Relaxed structures: F-43m ZnS(110) on Pnma LaCrO3(001)

2 cells of ZnS(110) on 1 of LaCrO3(001), with [001] along [100]; the film is strained by +1.9% and +1.8% in the plane and −1.2% along its normal. The learned potential PET-MAD placed the film on the substrate, for up to three pairs of terminations. DFT then relaxed up to 6 Å on each side of the interface, with the rest of the substrate held and the rest of the film rigid, and the same atoms of each slab alone.

The interface (14 Cr, 14 La, 42 O, 20 S and 20 Zn atoms), relaxed in r2SCAN+rVV10:
110
Lattice="5.47 0 0 0 7.74 0 0 0 50.4" pbc="T T F"
O 1.794 0.043 6.597
O 1.793 3.828 6.597
O 5.209 5.806 7.192
La 2.776 1.939 7.532
La 2.721 5.809 7.521
Cr 0.193 3.94 7.606
Cr 0.194 7.673 7.606
O 5.343 1.934 7.665
O 4.014 4.019 8.776
O 4.016 7.591 8.779
O 1.202 4.15 9.206
O 1.204 7.454 9.204
O 2.621 1.935 9.945
Cr 2.744 0.012 10.333
La 0.065 1.936 10.3
Cr 2.744 3.859 10.334
La 5.336 5.805 10.321
O 2.85 5.805 10.682
O 4.228 0.302 11.587
O 4.228 3.567 11.587
O 1.499 0.288 11.853
O 1.499 3.582 11.853
O 0.043 5.805 12.717
Cr 0 0 13.101
La 2.846 1.935 13.074
Cr 0 3.87 13.101
La 2.624 5.805 13.127
O 5.427 1.935 13.485
O 3.971 4.158 14.348
O 3.971 7.452 14.348
O 1.236 4.158 14.61
O 1.236 7.452 14.61
O 2.692 1.935 15.473
La 5.359 5.805 15.831
Cr 2.735 0 15.857
La 0.111 1.935 15.883
Cr 2.735 3.87 15.857
O 2.778 5.805 16.241
O 4.234 0.288 17.104
O 4.234 3.582 17.104
O 1.499 0.288 17.366
O 1.499 3.582 17.366
O 0.043 5.805 18.229
Cr 0 0 18.613
La 2.846 1.935 18.587
Cr 0 3.87 18.613
La 2.624 5.805 18.64
O 5.427 1.935 18.997
O 3.947 4.154 19.804
O 3.947 7.455 19.804
O 1.247 4.076 20.155
O 1.247 7.534 20.154
O 2.792 1.935 21.059
La 5.413 5.805 21.3
La 0.22 1.935 21.414
Cr 2.796 3.881 21.372
Cr 2.796 7.73 21.372
O 2.767 5.805 21.687
O 4.428 0.091 22.441
O 4.429 3.78 22.44
O 1.73 3.649 23.05
O 1.73 0.221 23.05
O 0.173 5.805 23.763
Cr 0.016 0.01 23.98
O 5.387 1.936 24.028
Cr 0.016 3.861 23.98
La 2.842 5.804 24.141
La 2.967 1.935 24.334
O 3.999 3.976 25.229
O 4 7.632 25.229
S 1.104 5.794 26.723
S 1.074 1.924 26.773
Zn 5.157 3.894 26.872
Zn 5.157 7.696 26.872
Zn 2.431 5.791 28.639
Zn 2.422 1.921 28.663
S 3.775 3.856 28.706
S 3.775 7.726 28.706
S 1.069 5.789 30.549
S 1.061 1.919 30.565
Zn 5.204 3.857 30.565
Zn 5.204 7.721 30.566
Zn 2.462 1.919 32.433
S 3.802 3.854 32.432
Zn 2.462 5.789 32.433
S 3.802 7.724 32.432
S 1.067 1.919 34.308
Zn 5.197 3.854 34.309
S 1.067 5.789 34.308
Zn 5.197 7.724 34.309
Zn 2.462 1.919 36.184
S 3.802 3.854 36.183
Zn 2.462 5.789 36.184
S 3.802 7.724 36.183
S 1.067 1.919 38.058
Zn 5.197 3.854 38.059
S 1.067 5.789 38.058
Zn 5.197 7.724 38.059
Zn 2.468 1.926 39.909
S 3.815 3.861 39.948
Zn 2.468 5.796 39.909
S 3.815 7.731 39.948
S 1.065 1.931 41.799
S 1.065 5.801 41.799
Zn 5.197 3.867 41.88
Zn 5.197 7.737 41.88
Zn 2.841 1.934 43.23
Zn 2.841 5.804 43.23
S 3.875 3.869 43.773
S 3.875 7.739 43.773

The strained slab of F-43m ZnS(110) alone (20 S and 20 Zn atoms), relaxed in r2SCAN+rVV10:
40
Lattice="5.47 0 0 0 7.74 0 0 0 30.24" pbc="T T F"
S 1.181 1.926 6.591
S 1.181 5.796 6.591
Zn 0.151 3.862 7.134
Zn 0.15 7.732 7.134
Zn 2.504 1.923 8.486
Zn 2.504 5.793 8.486
S 3.842 3.857 8.571
S 3.842 7.727 8.571
S 1.123 1.917 10.42
S 1.123 5.787 10.42
Zn 5.247 3.853 10.458
Zn 5.247 7.723 10.458
Zn 2.501 1.91 12.309
S 3.841 3.845 12.308
Zn 2.501 5.78 12.309
S 3.841 7.715 12.308
S 1.106 1.91 14.183
Zn 5.236 3.845 14.184
S 1.106 5.78 14.183
Zn 5.236 7.715 14.184
Zn 2.501 1.91 16.059
S 3.841 3.845 16.059
Zn 2.501 5.78 16.059
S 3.841 7.715 16.059
S 1.106 1.91 17.934
Zn 5.236 3.845 17.935
S 1.106 5.78 17.934
Zn 5.236 7.715 17.935
Zn 2.507 1.917 19.785
S 3.854 3.852 19.824
Zn 2.507 5.787 19.785
S 3.854 7.722 19.824
S 1.104 1.923 21.675
S 1.104 5.793 21.675
Zn 5.236 3.858 21.756
Zn 5.236 7.728 21.756
Zn 2.88 1.926 23.106
Zn 2.88 5.796 23.106
S 3.914 3.86 23.649
S 3.914 7.73 23.649

The interface (14 Cr, 14 La, 42 O, 20 S and 20 Zn atoms), relaxed in r2SCAN+rVV10:
110
Lattice="5.47 0 0 0 7.74 0 0 0 51.2" pbc="T T F"
O 1.649 0.004 6.823
O 3.454 3.739 6.839
O 0.12 5.613 7.501
Cr 5.076 3.85 7.818
La 2.562 5.69 7.793
La 2.62 1.831 7.872
Cr 0.14 7.607 7.88
O 0.037 2.012 8.004
O 3.946 7.514 8.763
O 1.419 4.057 9.315
O 4.206 4.102 9.459
O 1.152 7.548 9.519
O 2.765 1.885 10.29
La 0.054 2.004 10.604
La 5.424 5.774 10.636
Cr 2.708 0.004 10.69
Cr 2.751 3.859 10.668
O 2.8 5.841 10.997
O 4.273 0.262 11.841
O 4.188 3.568 12.007
O 1.499 0.288 12.175
O 1.499 3.582 12.175
O 0.043 5.805 13.039
Cr 0 0 13.422
La 2.846 1.935 13.396
Cr 0 3.87 13.422
La 2.624 5.805 13.449
O 5.427 1.935 13.806
O 3.971 4.158 14.67
O 3.971 7.452 14.67
O 1.236 4.158 14.932
O 1.236 7.452 14.932
O 2.692 1.935 15.795
Cr 2.735 0 16.179
La 0.111 1.935 16.205
Cr 2.735 3.87 16.179
La 5.359 5.805 16.152
O 2.778 5.805 16.563
O 4.234 0.288 17.426
O 4.234 3.582 17.426
O 1.499 0.288 17.688
O 1.499 3.582 17.688
O 0.043 5.805 18.551
Cr 0 0 18.935
La 2.846 1.935 18.909
Cr 0 3.87 18.935
La 2.624 5.805 18.962
O 5.427 1.935 19.319
O 3.893 7.503 20.096
O 4.099 4.107 20.328
O 1.365 4.155 20.307
O 1.183 7.489 20.476
O 2.674 1.944 21.402
La 0.063 1.955 21.699
Cr 2.707 3.893 21.699
La 5.412 5.787 21.694
Cr 2.72 7.727 21.675
O 2.772 5.808 22.004
O 4.377 0.145 22.676
O 1.183 3.769 22.909
O 1.551 0.138 23.284
O 3.904 3.708 23.299
O 5.435 5.813 24.205
Cr 5.271 0.036 24.295
Cr 0.082 3.847 24.4
O 0.035 1.921 24.486
La 2.68 5.808 24.46
La 2.689 1.953 24.555
O 3.601 7.728 25.227
O 1.565 3.924 25.655
S 4.499 2.077 27.332
S 4.536 5.72 27.283
Zn 0.552 3.892 27.369
Zn 5.399 0.033 27.73
S 1.814 0.024 29.122
Zn 3.166 1.999 29.207
Zn 3.18 5.792 29.163
S 1.838 3.9 29.265
Zn 0.461 0.019 31.066
S 4.563 1.94 31.088
Zn 0.392 3.899 31.092
S 4.552 5.849 31.072
S 1.823 0.022 32.949
Zn 3.163 1.957 32.95
S 1.823 3.892 32.949
Zn 3.163 5.827 32.95
Zn 0.428 0.022 34.825
S 4.558 1.957 34.824
Zn 0.428 3.892 34.825
S 4.558 5.827 34.824
S 1.823 0.022 36.699
Zn 3.163 1.957 36.7
S 1.823 3.892 36.699
Zn 3.163 5.827 36.7
Zn 0.428 0.022 38.575
S 4.558 1.957 38.575
Zn 0.428 3.892 38.575
S 4.558 5.827 38.575
Zn 3.157 1.964 40.426
Zn 3.157 5.834 40.426
S 1.81 0.029 40.465
S 1.81 3.899 40.465
S 4.559 1.97 42.316
S 4.559 5.84 42.316
Zn 0.428 0.035 42.397
Zn 0.428 3.905 42.397
Zn 2.783 1.972 43.747
Zn 2.783 5.842 43.747
S 1.75 0.037 44.29
S 1.75 3.907 44.29
